Relaxed structures: amorphous Y40Zr31Ta29 oxide

A learned potential made each cell by melting and quenching, and DFT then relaxed it at 0 K.

A cell of the glass, with its volume free (O68Ta10Y14Zr11), relaxed in r2SCAN+rVV10:
103
Lattice="11.0461 0 0 0 11.0461 0 0 0 11.0461" pbc="T T T"
O 5.151 6.431 0.095
O 10.847 5.624 0.197
O 10.02 8.096 0.218
O 4.535 10.592 0.238
O 5.786 2.317 0.372
Y 4.196 8.438 0.364
O 7.96 5.052 0.663
Ta 0.591 9.081 0.823
O 10.129 10.62 0.973
Y 8.22 9.25 1.093
O 7.257 0.159 1.401
Ta 5.483 0.765 1.43
Ta 6.634 6.286 1.385
O 3.331 1.555 1.523
O 2.97 4.845 1.513
O 1.689 10.486 1.51
O 0.144 3.07 1.636
O 6.151 8.389 1.62
Zr 9.885 1.573 1.901
O 5.726 4.632 1.89
Y 0.979 5.383 1.991
O 8.403 7.065 2.15
O 0.596 7.826 2.429
O 3.551 7.938 2.488
O 4.994 10.356 3.005
Zr 2.183 0.906 3.069
O 5.755 1.747 3.101
O 8.832 2.6 3.191
O 0.094 0.851 3.336
Y 4.024 5.447 3.302
O 6.035 6.608 3.298
O 9.272 9.249 3.303
Y 6.872 3.477 3.437
Ta 5.255 8.48 3.432
O 10.348 5.495 3.472
Ta 9.647 7.319 3.629
O 1.977 2.845 3.931
O 1.983 5.95 3.956
Zr 2.044 7.916 4.136
O 2.174 10.011 4.146
Y 10.76 3.48 4.488
O 3.46 1.044 4.758
O 4.489 3.948 4.811
O 4.063 7.544 4.785
Y 5.722 0.51 4.957
Y 9.927 10.555 5.029
O 0.096 8.109 5.062
O 6.066 9.044 5.058
O 8.84 7.037 5.239
O 6.814 2.739 5.426
Ta 3.068 2.866 5.634
O 10.081 1.688 5.654
O 7.702 0.176 5.979
O 9.087 4.024 5.983
Zr 2.507 10.573 6.081
O 1.232 3.439 6.188
O 0.588 10.781 6.378
Zr 8.318 2.058 6.541
Zr 4.843 8.273 6.642
O 2.751 8.616 6.654
O 4.604 10.475 6.66
O 4.86 2.084 6.77
Ta 10.241 7.694 6.798
O 9.082 9.202 6.791
O 10.787 5.809 6.862
Y 5.69 4.219 7.026
O 2.572 1.404 7.077
O 3.392 4.146 7.149
O 5.033 6.372 7.217
Y 0.407 1.657 7.46
Ta 9.152 4.909 7.686
O 7.44 5.73 7.708
O 0.41 8.564 7.81
Zr 1.632 4.767 7.932
O 6.516 8.5 7.96
Zr 7.663 10.127 7.982
O 9.323 0.772 8.132
O 7.753 3.215 8.077
Ta 4.436 0.849 8.187
O 10.772 3.672 8.234
O 2.021 6.572 8.484
O 6.257 0.52 8.584
O 9.515 6.853 8.695
Zr 2.144 8.488 8.826
O 3.053 10.521 8.752
Zr 5.907 6.686 9.077
O 4.268 8.038 9.158
O 5.636 4.558 9.372
O 3.857 1.935 9.603
O 0.625 1.453 9.733
O 9.081 4.615 9.678
O 2.002 4.05 9.783
O 8.408 9.946 9.85
Zr 10.001 0.176 9.974
O 0.666 9.934 10.054
Y 7.385 3.251 10.245
Y 10.984 3.492 10.444
Ta 9.247 6.407 10.557
O 7.461 7.287 10.64
Y 2.465 0.528 10.673
O 9.244 1.942 10.93
Y 4.023 3.887 10.936
O 2.038 8.135 10.998

A cell of the glass, with its volume free (O66Ta10Y14Zr10), relaxed in r2SCAN+rVV10:
100
Lattice="10.8768 0 0 0 10.8768 0 0 0 10.8768" pbc="T T T"
O 2.223 7.892 0.24
Ta 4.312 7.318 0.284
O 3.313 2.726 0.635
O 6.11 6.908 0.671
O 3.383 5.679 0.821
O 9.829 1.684 0.89
O 0.747 3.513 0.941
O 8.3 10.151 0.886
Ta 9.674 3.76 1.009
O 10.516 5.744 1.009
O 5.871 0.565 1.072
Ta 1.511 6.359 1.116
Zr 10.015 9.007 1.158
Ta 7.681 1.057 1.305
O 5.738 3.797 1.287
O 2.5 10.727 1.418
O 8.239 5.146 1.478
O 8.604 7.619 1.547
Y 1.004 1.361 1.764
O 8.021 2.884 1.81
Zr 4.402 10.169 1.982
O 4.248 8.103 2.145
O 0.468 7.743 2.276
Y 3.753 3.834 2.4
Ta 6.905 4.376 2.776
Zr 9.638 6.26 2.838
Y 6.614 7.695 2.79
O 10.484 10.346 2.788
O 2.028 5.581 2.904
O 10.165 4.147 2.971
O 8.055 0.695 3.253
O 1.885 2.63 3.252
O 5.258 5.259 3.299
O 5.94 9.78 3.296
O 4.966 2.096 3.596
O 7.829 5.926 3.735
O 3.523 10.293 3.867
O 8.47 8.381 3.982
Y 1.5 9.236 4.081
O 7.3 3.325 4.222
Zr 0.874 4.253 4.297
Ta 9.173 10.139 4.354
Zr 6.615 1.496 4.694
O 10.648 6.044 4.652
O 5.644 7.506 4.667
Y 3.169 1.514 4.751
Y 3.952 6.152 4.816
O 1.345 0.333 5.103
O 3.021 4.05 5.128
O 10.54 8.991 5.131
Zr 5.047 9.32 5.123
O 3.106 8.19 5.372
O 7.357 10.348 5.395
O 9.671 0.528 5.72
O 0.265 3.08 5.727
Y 9.044 7.07 5.792
O 4.948 0.515 5.861
O 7.337 2.204 6.51
Zr 0.487 1.31 6.627
O 7.417 5.972 6.793
O 4.652 5.575 6.889
O 2.69 1.805 6.966
O 2.113 5.884 6.953
O 5.331 8.234 7.074
Y 8.063 0.327 7.271
Zr 3.367 3.918 7.269
O 9.148 8.579 7.343
O 9.9 5.535 7.581
Y 3.134 7.921 7.58
O 4.981 2.668 7.725
Ta 4.382 0.799 7.808
Y 8.211 3.899 7.768
Ta 6.046 6.606 7.931
O 3.218 10.079 7.992
O 9.662 1.976 8.056
O 1.316 3.78 8.183
Ta 0.76 5.651 8.234
O 0.347 10.637 8.158
O 0.928 7.727 8.327
O 6.072 10.858 8.265
Ta 10.313 8.971 8.695
O 6.681 4.983 9.091
O 4.354 6.992 9.25
O 7.028 7.765 9.164
O 8.804 10.289 9.173
O 3.641 4.162 9.28
O 3.976 1.113 9.639
Zr 9.958 1.017 9.785
Y 6.664 9.808 10.029
O 1.131 1.515 10.127
O 9.239 4.101 10.075
O 1.288 5.531 10.088
Y 2.38 10.433 10.086
Y 5.239 2.992 10.2
Zr 1.977 3.407 10.203
O 9.783 7.853 10.166
O 7.696 1.493 10.261
Y 8.121 6.329 10.498
O 0.122 10.064 10.597
O 4.547 9.326 10.791

A cell of the glass, with its volume free (O68Ta10Y14Zr11), relaxed in r2SCAN+rVV10:
103
Lattice="11.1478 0 0 0 11.1478 0 0 0 11.1478" pbc="T T T"
Y 0.053 3.607 0.024
O 10.259 10.323 0.039
O 3.662 6.073 0.173
Ta 0.874 9.488 0.156
O 7.718 9.567 0.294
Ta 4.595 7.801 0.526
O 6.112 0.608 0.611
O 9.499 4.718 0.724
O 6.239 6.96 0.698
Zr 8.55 0.135 1.015
O 1.169 5.491 0.991
O 8.762 7.299 0.967
O 6.8 4.236 1.149
O 0.618 1.908 1.294
O 5.025 9.26 1.708
Ta 2.835 5.395 1.822
O 3.221 3.637 1.918
O 1.065 9.824 2.036
O 8.117 1.913 2.128
Y 10.246 6.197 2.155
O 3.191 0.299 2.332
Y 7.264 8.4 2.275
Zr 5.181 0.315 2.397
O 3.764 7.158 2.454
O 9.968 11.015 2.574
Zr 0.873 0.89 2.827
O 7.399 10.654 2.817
Zr 6.934 3.632 3.044
Y 3.055 9.315 3.194
O 5.467 2.104 3.303
O 11.117 4.551 3.356
O 5.292 4.776 3.475
O 8.469 5.028 3.488
O 0.615 7.216 3.544
O 8.994 7.78 3.63
O 2.598 5.359 3.831
Y 10.709 9.199 3.876
Ta 8.576 0.754 3.957
O 10.381 1.756 4.09
Y 3.699 3.188 4.112
O 6.451 7.146 4.068
O 4.762 10.33 4.207
O 1.979 1.808 4.396
Zr 4.522 6.369 4.533
O 8.089 2.639 4.64
O 1.456 10.44 4.562
Zr 9.905 3.642 4.815
Ta 0.834 5.677 4.788
Ta 8.085 6.442 4.93
O 9.338 10.499 4.97
O 3.039 8.067 5.061
O 7.066 0.631 5.298
O 10.037 5.849 5.375
O 0.733 3.939 5.65
O 4.077 4.689 5.748
Ta 2.018 0.588 5.937
O 7.299 5.004 5.892
Zr 5.51 10.735 6.037
O 0.001 8.682 6.051
O 6.852 9.263 6.19
O 3.862 1.075 6.3
O 1.5 6.382 6.437
O 5.025 6.859 6.449
Ta 1.764 8.3 6.495
O 8.224 7.279 6.695
Y 7.686 2.058 6.94
O 9.521 3.491 6.901
Y 9.026 9.502 6.915
O 0.659 1.139 7.026
O 2.35 10.12 7.085
O 5.62 3.297 7.493
Ta 4.902 5.114 7.472
O 8.936 0.45 7.562
O 4.789 9.482 7.637
Zr 6.244 8.029 7.691
Y 0.678 3.365 7.814
O 6.08 0.781 7.895
Y 8.51 5.292 7.879
O 2.756 2.656 8.128
O 6.335 6.05 8.438
O 2.163 7.988 8.366
Ta 4.421 1.947 8.461
O 3.511 5.415 8.577
O 10.219 9.272 8.741
O 7.591 9.051 8.853
Y 10.456 0.387 9.076
Zr 3.222 9.663 9.083
O 4.112 0.254 9.446
O 0.537 4.898 9.363
O 10.941 2.359 9.52
O 8.828 6.641 9.565
O 7.845 4.115 9.65
O 1.434 10.546 9.834
Y 6.349 10.639 9.802
Y 1.885 6.379 9.852
O 4.971 2.737 10.013
O 4.987 8.648 9.976
Zr 9.156 8.497 10.234
O 8.317 0.945 10.318
Y 6.894 2.597 10.922
O 0.108 7.826 10.95
Zr 7.887 5.61 11.105
O 2.706 8.634 11.098

A cell of the glass, with its volume free (O68Ta10Y14Zr11), relaxed in r2SCAN+rVV10:
103
Lattice="11.0229 0 0 0 11.0229 0 0 0 11.0229" pbc="T T T"
Zr 9.027 9.452 0.046
Y 6.264 0.92 0.253
O 6.821 2.96 0.586
O 9.167 4.427 0.614
O 2.427 7.742 0.608
Ta 0.475 7.633 0.776
Ta 2.981 2.866 0.876
O 0.943 2.613 1.017
O 4.633 6.888 1.128
O 0.454 5.756 1.176
O 8.137 10.942 1.196
O 4.134 4.234 1.311
O 7.323 8.589 1.358
Y 8.479 6.606 1.632
O 9.963 8.531 1.86
O 3.983 9.614 1.901
O 0.473 0.292 2.161
O 5.954 0.272 2.327
O 2.928 1.597 2.301
Y 8.11 3.329 2.3
Ta 3.32 7.96 2.375
O 6.985 5.194 2.484
O 1.227 8.04 2.675
Zr 5.012 5.427 2.76
Ta 7.315 9.99 2.777
Ta 0.72 2.029 2.945
O 1.669 3.785 3.145
O 3.01 6.138 3.123
O 9.973 2.465 3.406
Y 0.886 5.831 3.528
O 5.146 7.42 3.49
Y 10.852 9.717 3.536
Y 4.128 0.043 3.581
O 9.563 5.99 3.644
O 6.969 2.347 3.822
O 8.749 10.661 3.801
O 7.752 8.123 3.87
O 5.999 9.827 4.245
O 4.681 4.211 4.313
O 3.176 8.928 4.337
O 1.499 1.738 4.65
O 4.26 1.82 4.935
Zr 2.767 3.517 4.946
Ta 8.83 6.983 5.123
Ta 5.959 8.022 5.074
O 10.338 8.237 5.114
Y 8.786 1.401 5.278
Ta 5.906 2.695 5.386
O 1.577 5.123 5.464
O 10.795 10.976 5.478
O 6.95 6.422 5.574
O 7.793 3.538 5.846
O 4.44 7.094 6.1
O 2.636 10.725 6.092
O 6.666 1.155 6.167
Ta 3.294 8.925 6.277
O 9.708 5.9 6.484
O 5.247 9.298 6.508
Zr 1.243 1.015 6.731
O 8.229 8.355 6.665
O 2.213 2.843 6.784
Zr 9.984 9.519 6.788
O 5.116 3.786 6.852
O 1.801 7.957 6.928
O 10.034 2.379 7.009
O 8.708 0.014 7.255
Zr 8.913 4.174 7.295
Y 1.064 5.92 7.479
Zr 5.166 5.772 7.594
Y 6.549 10.654 7.812
O 0.393 10.554 8.017
O 4.714 1.021 8.132
O 3.153 5.304 8.071
O 7.294 5.448 8.14
O 10.546 8.117 8.157
O 3.26 9.469 8.271
Y 3.612 3.034 8.481
O 2.161 1.233 8.802
Zr 9.161 1.403 8.812
O 10.408 5.061 8.842
Y 8.72 7.064 8.809
O 8.268 3.26 8.989
Zr 1.326 8.872 8.986
O 4.887 7.088 9.115
Ta 3.655 11.019 9.349
O 7.315 0.907 9.385
O 5.12 4.416 9.555
O 1.391 6.935 9.629
O 7.744 8.922 9.579
O 10.709 2.406 9.818
O 5.258 10.237 10.109
O 9.721 0.089 10.2
Zr 7.012 4.392 10.168
O 2.207 3.966 10.393
Y 3.352 5.952 10.357
O 2.311 10.251 10.475
Zr 10.896 4.214 10.618
O 3.968 1.723 10.738
O 7.243 6.299 10.728
Y 5.847 8.15 10.742
O 0.16 9.258 10.714
Y 0.682 0.624 10.795
O 9.707 7.262 10.828

A cell of the glass, with its volume free (O68Ta10Y14Zr11), relaxed in r2SCAN+rVV10:
103
Lattice="11.1115 0 0 0 11.1115 0 0 0 11.1115" pbc="T T T"
Ta 1.521 0.464 0.103
O 8.359 0.515 0.165
O 8.593 6.326 0.163
O 3.682 6.53 0.253
O 10.824 10.658 0.339
O 3.424 0.892 0.354
O 1.516 5.074 0.355
Zr 5.613 7.357 0.576
O 1.195 2.304 0.805
Y 3.608 2.919 1.042
O 9.871 8.241 1.072
O 1.481 7.844 1.183
O 7.151 8.618 1.156
Zr 7.377 2.077 1.278
O 9.031 3.278 1.411
Zr 10.979 3.978 1.374
O 6.218 0.135 1.633
O 5.747 3.182 1.818
Ta 2.38 6.279 1.781
O 1.709 10.625 1.821
O 6.34 6.123 2.01
O 4.381 8.569 2.011
Zr 0.095 9.332 2.058
Y 3.886 10.858 2.185
Y 8.43 6.934 2.323
O 3.575 4.705 2.444
O 9.798 5.269 2.684
O 1.106 5.168 2.83
O 3.559 1.732 3.115
O 8.113 1.675 3.148
Zr 5.53 4.668 3.27
O 11.1 2.829 3.405
O 10.183 10.5 3.354
O 2.609 7.123 3.497
Y 7.491 10.656 3.501
Zr 9.085 3.55 3.723
O 11.01 8.047 3.699
O 8.478 8.612 3.78
Ta 4.374 8.125 3.89
Y 2.258 3.52 4.074
O 7.36 4.519 4.075
O 5.978 9.003 4.291
O 3.356 10.015 4.281
O 5.168 6.439 4.387
Zr 0.488 6.314 4.642
Y 10.923 1.028 4.767
O 4.913 3.417 4.953
Ta 9.744 9.128 5.081
O 6.306 0.335 5.314
Y 4.191 1.225 5.34
O 10.142 4.987 5.333
O 8.892 10.983 5.4
O 2.036 1.895 5.465
O 2.067 5.148 5.546
O 8.744 2.685 5.558
O 0.348 10.069 5.623
O 3.908 8.086 5.834
O 10.053 7.433 6.004
O 1.377 7.571 5.98
Zr 2.271 9.425 6.026
Y 6.764 3.832 6.189
O 7.571 5.962 6.335
Y 6.186 7.663 6.318
O 8.111 8.983 6.402
Ta 7.374 10.785 6.779
O 10.931 1.645 6.867
Zr 2.866 6.533 6.903
Ta 9.383 5.868 6.957
O 2.95 10.984 7.037
O 4.789 6.182 7.365
O 7.064 1.666 7.508
Zr 9.183 2.177 7.515
O 5.959 9.737 7.479
Y 1.798 1.697 7.695
O 4.288 1.806 7.773
O 8.763 4.154 7.81
O 0.013 5.463 7.842
O 2.788 8.505 8.009
O 8.92 0.048 8.116
O 6.139 4.005 8.323
O 8.867 6.744 8.689
Y 4.2 10.278 8.79
O 2.47 6.012 8.918
O 1.602 3.412 9.006
Ta 5.678 2.249 9.052
Y 4.562 5.238 9.335
O 0.567 0.67 9.461
Ta 0.797 4.977 9.479
O 9.523 2.093 9.559
O 5.848 0.426 9.743
Ta 9.729 0.277 9.909
Y 8.033 4.674 9.906
O 0.148 7.252 9.91
O 8.706 9.433 9.99
O 4.369 3.192 10.134
Y 2.206 7.984 10.112
O 6.231 6.108 10.242
O 2.419 10.12 10.206
Ta 9.474 7.67 10.326
O 5.268 8.984 10.362
O 7.018 2.801 10.459
O 10.364 4.487 10.494
Zr 6.861 10.162 11.029

A cell of the glass, with its volume free (O68Ta10Y14Zr11), relaxed in r2SCAN+rVV10:
103
Lattice="11.1071 0 0 0 11.1071 0 0 0 11.1071" pbc="T T T"
O 7.072 9.533 0.075
O 5.19 7.844 0.386
O 9.593 10.773 0.41
O 7.515 4.111 0.475
O 3.597 10.922 0.7
Y 11.046 1.504 1.019
O 1.464 3.269 0.978
O 0.941 10.126 1.135
Ta 10.442 9.106 1.204
O 6.148 1.337 1.268
O 3.783 2.368 1.428
O 10.151 4.895 1.605
Y 7.813 0.184 1.657
Y 3.065 7.269 1.673
Ta 6.521 8.376 1.696
O 9.022 2.086 1.828
O 4.554 5.326 1.831
O 6.955 6.476 1.899
O 8.474 8.825 1.935
Ta 4.571 0.686 2.023
Zr 8.532 3.903 2.276
Zr 3.016 3.986 2.408
O 10.713 7.545 2.4
O 5.806 10.068 2.453
O 1.798 5.615 2.61
O 4.991 7.622 2.835
O 10.262 9.881 3.169
O 0.247 1.227 3.304
Zr 11.006 5.639 3.315
O 2.571 8.548 3.338
Y 1.525 10.412 3.356
Ta 5.636 5.836 3.502
O 3.572 11.097 3.561
O 7.851 0.553 3.8
O 7.172 4.719 3.818
Ta 9.114 8.248 3.818
O 2.592 2.824 3.923
O 9.883 3.902 3.99
O 5.287 1.857 4.054
O 4.369 4.527 4.135
O 7.235 8.295 4.089
Y 4.514 9.144 4.306
O 9.441 6.475 4.407
Y 9.85 0.157 4.879
Y 0.662 2.749 4.88
Ta 6.65 1.09 5.16
O 0.821 4.996 5.194
O 5.158 6.763 5.172
O 9.39 9.112 5.431
Zr 4.006 2.96 5.495
O 0.836 10.604 5.567
O 5.739 10.492 5.675
O 7.61 2.599 5.835
Y 8.564 4.628 5.767
O 0.743 7.907 6.099
O 3.336 9.365 6.23
O 8.085 0.083 6.287
O 10.533 1.797 6.433
O 2.323 2.443 6.482
Y 7.425 9.094 6.54
O 5.278 1.747 6.742
Zr 0.8 6.115 6.85
Ta 1.615 9.428 6.83
O 7.269 6.206 6.947
O 4.785 4.294 7.008
O 9.908 5.929 7.141
Zr 4.937 6.394 7.17
O 2.862 6.492 7.398
O 5.595 8.313 7.546
Y 4.422 10.958 7.562
Y 8.676 1.532 7.691
O 8.895 3.714 7.954
O 2.14 10.961 8.047
Y 0.933 1.665 8.155
O 8.949 8.257 8.152
Ta 8.472 6.441 8.441
Zr 5.451 3.071 8.595
O 9.992 0.059 8.737
O 1.641 8.654 8.683
O 7.123 10.123 8.654
O 0.854 6.076 8.939
O 4.059 1.59 9.103
O 6.767 4.718 9.095
O 7.212 2.146 9.303
O 1.592 3.405 9.317
O 4.474 6.757 9.308
O 4.19 9.864 9.429
Ta 2.5 6.954 9.463
Zr 5.825 8.693 9.634
Zr 8.919 9.792 9.639
O 7.204 7.15 9.772
Ta 8.383 3.672 9.864
O 9.339 5.431 9.881
O 4.491 3.9 10.177
Zr 2.371 10.214 10.228
O 1.467 0.965 10.395
O 10.015 2.825 10.425
Zr 2.941 2.577 10.544
O 10.14 8.371 10.643
Y 0.339 4.734 10.674
O 2.424 8.289 10.948
Y 5.83 5.59 10.972
O 2.382 5.798 10.978
